Relaxed crystal structures

BiScS2 (C2/c), relaxed in r2SCAN+rVV10:
{"group": "C2/c", "cell": {"a": 16.908, "b": 3.656, "c": 6.368, "beta": 97.27}, "sites": [["Bi", "4e", 0, 0.1845, 0.25], ["Sc", "4c", 0.25, 0.25, 0], ["S", "8f", 0.1648, 0.247, 0.304]]}

ScCoC2 (P4/nmm), relaxed in r2SCAN+rVV10:
{"group": "P4/nmm", "origin": 2, "cell": {"a": 3.331, "c": 7.16}, "sites": [["Sc", "2c", 0.25, 0.25, 0.3453], ["Co", "2a", 0.75, 0.25, 0], ["C", "2c", 0.25, 0.25, 0.6527], ["C", "2c", 0.25, 0.25, 0.85]]}

ScZr2Te4 (C2/m), relaxed in r2SCAN+rVV10:
{"group": "C2/m", "cell": {"a": 15.287, "b": 3.963, "c": 7.134, "beta": 117.06}, "sites": [["Sc", "2a", 0, 0, 0], ["Zr", "4i", 0.2509, 0, 0.2951], ["Te", "4i", 0.1074, 0, 0.4509], ["Te", "4i", 0.3669, 0, 0.0363]]}

Sc2PCl2 (P-3m1), relaxed in r2SCAN+rVV10:
{"group": "P-3m1", "cell": {"a": 3.68, "c": 9.027}, "sites": [["Sc", "2d", "1/3", "2/3", 0.161], ["P", "1a", 0, 0, 0], ["Cl", "2d", "1/3", "2/3", 0.6669]]}

Sc2SbI2 (R-3m), relaxed in r2SCAN+rVV10:
{"group": "R-3m", "cell": {"a": 4.115, "c": 30.972}, "sites": [["Sc", "6c", 0, 0, 0.385], ["Sb", "3a", 0, 0, 0], ["I", "6c", 0, 0, 0.2225]]}

ScFeSi (Pnma), relaxed in r2SCAN+rVV10:
{"group": "Pnma", "cell": {"a": 6.622, "b": 3.652, "c": 7.609}, "sites": [["Sc", "4c", -0.0343, 0.25, 0.1767], ["Fe", "4c", 0.3704, 0.25, 0.9419], ["Si", "4c", 0.2341, 0.25, 0.6255]]}

ScFeSi (Pnma), no spin, relaxed in r2SCAN+rVV10:
{"group": "Pnma", "cell": {"a": 6.51, "b": 4.028, "c": 6.575}, "sites": [["Sc", "4c", 0.0147, 0.25, 0.1919], ["Fe", "4c", 0.3485, 0.25, 0.9382], ["Si", "4c", 0.2001, 0.25, 0.6079]]}

ScFeSi (Pnma), relaxed in PBEsol:
{"group": "Pnma", "cell": {"a": 6.474, "b": 4.028, "c": 6.539}, "sites": [["Sc", "4c", 0.0151, 0.25, 0.1908], ["Fe", "4c", 0.3475, 0.25, 0.9386], ["Si", "4c", 0.2, 0.25, 0.6087]]}

ScCo2Ga3 (Cmcm), relaxed in r2SCAN+rVV10:
{"group": "Cmcm", "cell": {"a": 8.656, "b": 7.663, "c": 5.228}, "sites": [["Sc", "4c", 0, 0.1215, 0.25], ["Co", "8e", 0.2704, 0, 0], ["Ga", "4c", 0, 0.496, 0.25], ["Ga", "8g", 0.1707, 0.7728, 0.25]]}

Sc2Co (I4/mcm), relaxed in r2SCAN+rVV10:
{"group": "I4/mcm", "cell": {"a": 6.302, "c": 5.601}, "sites": [["Sc", "8h", 0.1792, 0.6792, 0], ["Co", "4a", 0, 0, 0.25]]}

Sc2Co (I4/mcm), relaxed in PBEsol:
{"group": "I4/mcm", "cell": {"a": 6.212, "c": 5.55}, "sites": [["Sc", "8h", 0.1781, 0.6781, 0], ["Co", "4a", 0, 0, 0.25]]}

RbScCl3 (P63/mmc), relaxed in r2SCAN+rVV10:
{"group": "P6_3/mmc", "cell": {"a": 7.2, "c": 5.843}, "sites": [["Rb", "2c", "1/3", "2/3", 0.25], ["Sc", "2a", 0, 0, 0], ["Cl", "6h", 0.8303, 0.6606, 0.25]]}
